Relaxed surfaces of GeCo4Fe5 (R-3m)

Miller indices refer to the conventional cell with roughly a = 4.0 Å, c = 24.7 Å. A slab's termination, or an adsorbate's site, needn't be the most stable one. Unless it was free, the lattice is the bulk crystal's, which may come from another functional.

A (0001) slab (8 Co, 10 Fe and 2 Ge atoms, net moment 40.4 μB), relaxed in r2SCAN with the first 8 atoms held:
20
Lattice="4.0134 0 0 -2.0067 3.4757 0 0 0 29.7141" pbc="T T F"
Fe 0 0 11.986
Co 0 2.317 12.8
Fe 2.007 1.159 13.627
Co 0 0 14.434
Ge 0 2.317 15.28
Co 2.007 1.159 16.125
Fe 0 0 16.933
Co 0 2.317 17.76
Ge 0 0 7.185
Co 0 2.317 7.996
Fe 2.007 1.159 8.62
Co 0 0 9.596
Fe 0 2.317 10.359
Fe 2.007 1.159 11.172
Fe 2.007 1.159 18.576
Fe 0 0 19.394
Fe 0 2.317 20.237
Co 2.007 1.159 21.058
Fe 0 0 21.78
Co 0 2.317 22.553

A (0001) slab (16 Co, 20 Fe and 4 Ge atoms, net moment 81.4 μB), relaxed in r2SCAN:
40
Lattice="4.0134 0 0 0 6.9515 0 0 0 30.5596" pbc="T T F"
Ge 0 6.947 7.184
Co 0 2.312 8.019
Co 2.007 5.791 7.973
Fe 2.007 1.145 8.689
Fe 0 4.659 8.735
Co 2.007 3.474 9.467
Co 0 0.009 9.618
Fe 0 2.332 10.341
Fe 2.007 5.784 10.352
Fe 2.007 1.162 11.169
Fe 0 4.634 11.17
Fe 0 0.007 12.009
Fe 2.007 3.474 11.974
Co 0 2.324 12.8
Co 2.007 5.79 12.805
Fe 2.007 1.161 13.62
Fe 0 4.636 13.629
Co 0 0 14.449
Co 2.007 3.477 14.435
Ge 0 2.32 15.276
Ge 2.007 5.79 15.283
Co 2.007 1.158 16.11
Co 0 4.633 16.125
Fe 2.007 3.474 16.931
Fe 0 6.949 16.939
Co 0 2.32 17.755
Co 2.007 5.786 17.76
Fe 2.007 1.152 18.55
Fe 0 4.636 18.585
Fe 2.007 3.476 19.39
Fe 0 6.948 19.39
Fe 0 2.326 20.207
Fe 2.007 5.778 20.218
Co 2.007 1.15 20.942
Co 0 4.636 21.093
Fe 2.007 3.451 21.824
Fe 0 0.014 21.87
Co 2.007 5.798 22.541
Co 0 2.319 22.586
Ge 2.007 1.163 23.375

A (1 0 -1 10) slab (24 Co, 30 Fe and 6 Ge atoms, net moment 123.3 μB), relaxed in r2SCAN:
60
Lattice="4.0134 0 0 0 14.1997 0 0 0 24.2277" pbc="T T F"
Ge 0 2.883 6.978
Fe 2.007 9.943 6.975
Fe 0 0.048 7.114
Fe 0 5.685 7.121
Fe 0 8.495 7.091
Fe 0 11.416 7.097
Co 2.007 1.452 7.165
Co 2.007 4.262 7.17
Co 2.007 7.128 7.165
Co 2.007 12.812 7.165
Co 0 9.964 9.048
Fe 2.007 0.034 9.085
Co 0 1.444 9.116
Fe 2.007 2.855 9.126
Co 0 4.256 9.128
Ge 2.007 5.684 9.121
Co 0 7.123 9.085
Fe 2.007 8.548 9.069
Fe 2.007 11.371 9.066
Fe 0 12.803 9.084
Fe 0 0.01 11.095
Fe 2.007 1.422 11.117
Fe 0 2.844 11.117
Co 2.007 4.266 11.138
Fe 0 5.687 11.127
Co 2.007 7.108 11.129
Ge 0 8.533 11.111
Co 2.007 9.96 11.084
Fe 0 11.37 11.094
Co 2.007 12.792 11.085
Fe 2.007 0.005 13.101
Co 0 1.426 13.089
Fe 2.007 2.848 13.111
Fe 0 4.27 13.11
Fe 2.007 5.682 13.133
Co 0 7.1 13.143
Fe 2.007 8.522 13.133
Co 0 9.932 13.144
Ge 2.007 11.359 13.117
Co 0 12.783 13.099
Ge 0 0.008 15.107
Co 2.007 1.436 15.099
Fe 0 2.837 15.102
Co 2.007 4.248 15.112
Fe 0 5.658 15.142
Fe 2.007 7.089 15.143
Co 2.007 12.768 15.143
Fe 0 8.521 15.162
Co 2.007 9.927 15.179
Fe 0 11.344 15.159
Fe 2.007 0.007 17.107
Co 0 1.43 17.058
Co 0 4.24 17.063
Fe 2.007 5.643 17.113
Co 0 7.079 17.062
Fe 2.007 8.475 17.131
Fe 2.007 11.397 17.137
Co 0 12.764 17.063
Ge 2.007 2.809 17.25
Fe 0 9.949 17.252

A (11-20) slab (24 Co, 30 Fe and 6 Ge atoms, net moment 123.5 μB), relaxed in r2SCAN:
60
Lattice="6.9515 0 0 2.3172 8.2098 0 0 0 24.1736" pbc="T T F"
Ge 0 0 6.95
Fe 4.634 4.105 6.976
Co 2.305 0.876 7.134
Fe 4.626 1.618 7.107
Co 6.953 2.472 7.145
Fe 2.296 3.3 7.075
Fe 6.973 4.91 7.075
Co 2.316 5.737 7.145
Fe 4.643 6.592 7.107
Co 6.964 7.334 7.134
Ge 3.476 0 9.084
Co 5.8 0.838 9.087
Fe 1.158 1.639 9.081
Co 3.482 2.492 9.065
Fe 5.794 3.291 9.055
Fe 1.159 4.105 9.066
Fe 3.475 4.919 9.055
Co 5.787 5.718 9.065
Fe 8.111 6.571 9.081
Co 3.468 7.371 9.087
Ge 0 0 11.089
Co 2.321 0.849 11.09
Fe 4.637 1.655 11.082
Co 6.949 2.488 11.086
Fe 2.316 3.293 11.084
Fe 4.634 4.105 11.082
Fe 6.952 4.917 11.084
Co 2.32 5.722 11.086
Fe 4.631 6.555 11.082
Co 6.948 7.361 11.09
Ge 3.476 0 13.084
Co 5.796 0.849 13.084
Fe 1.162 1.655 13.092
Co 3.473 2.488 13.088
Fe 5.792 3.293 13.09
Fe 1.159 4.105 13.091
Fe 3.477 4.917 13.09
Co 5.796 5.722 13.088
Fe 8.107 6.555 13.092
Co 3.472 7.361 13.084
Ge 0 0 15.089
Co 2.324 0.838 15.086
Fe 4.634 1.639 15.092
Co 6.958 2.492 15.109
Fe 2.318 3.291 15.119
Fe 4.634 4.105 15.108
Fe 6.951 4.919 15.119
Co 2.311 5.718 15.109
Fe 4.635 6.571 15.092
Co 6.944 7.371 15.086
Co 5.781 0.876 17.039
Co 3.477 2.472 17.029
Co 5.791 5.737 17.029
Co 3.488 7.334 17.039
Fe 1.15 1.618 17.067
Fe 5.772 3.3 17.099
Fe 3.497 4.91 17.099
Fe 8.118 6.592 17.067
Ge 3.476 0 17.224
Fe 1.159 4.105 17.198

A (10-17) slab (20 Co, 25 Fe and 5 Ge atoms, net moment 102.7 μB), relaxed in r2SCAN with the first 18 atoms held:
50
Lattice="4.0134 0 0 -2.0067 11.5401 0 0 0 26.2495" pbc="T T F"
Co 0 8.07 11.009
Fe 2.007 9.459 11.266
Co 0 10.862 11.509
Fe 0 0.715 11.761
Fe 2.007 2.106 12.015
Fe 0 3.498 12.269
Co 2.007 4.89 12.522
Fe 0 6.293 12.765
Co 2.007 7.682 13.022
Ge 0 9.097 13.252
Co 2.007 10.513 13.482
Fe 2.007 0.362 13.739
Co 0 1.764 13.981
Fe 2.007 3.157 14.234
Fe 0 4.549 14.488
Fe 2.007 5.94 14.742
Co 0 7.333 14.995
Fe 2.007 8.736 15.237
Fe 0 8.829 7.171
Fe 2.007 10.319 7.355
Co 2.007 0.076 7.656
Fe 0 1.486 7.856
Co 2.007 2.828 8.144
Ge 0 4.251 8.197
Co 2.007 5.587 8.609
Fe 0 6.947 8.855
Co 2.007 8.39 8.939
Fe 0 9.806 9.27
Fe 2.007 11.229 9.542
Fe 2.007 1.092 9.791
Co 0 2.475 10.064
Fe 2.007 3.861 10.303
Co 0 5.234 10.556
Ge 2.007 6.66 10.774
Co 0 10.133 15.506
Ge 0 0.003 15.716
Co 2.007 1.41 15.958
Fe 0 2.791 16.2
Co 2.007 4.184 16.442
Fe 0 5.576 16.712
Fe 2.007 6.989 16.972
Fe 0 8.446 17.323
Co 2.007 9.787 17.421
Fe 0 11.184 17.7
Co 0 1.057 17.879
Ge 2.007 2.386 18.298
Co 0 3.823 18.363
Fe 2.007 5.188 18.636
Co 0 6.594 18.831
Fe 2.007 8.023 19.058
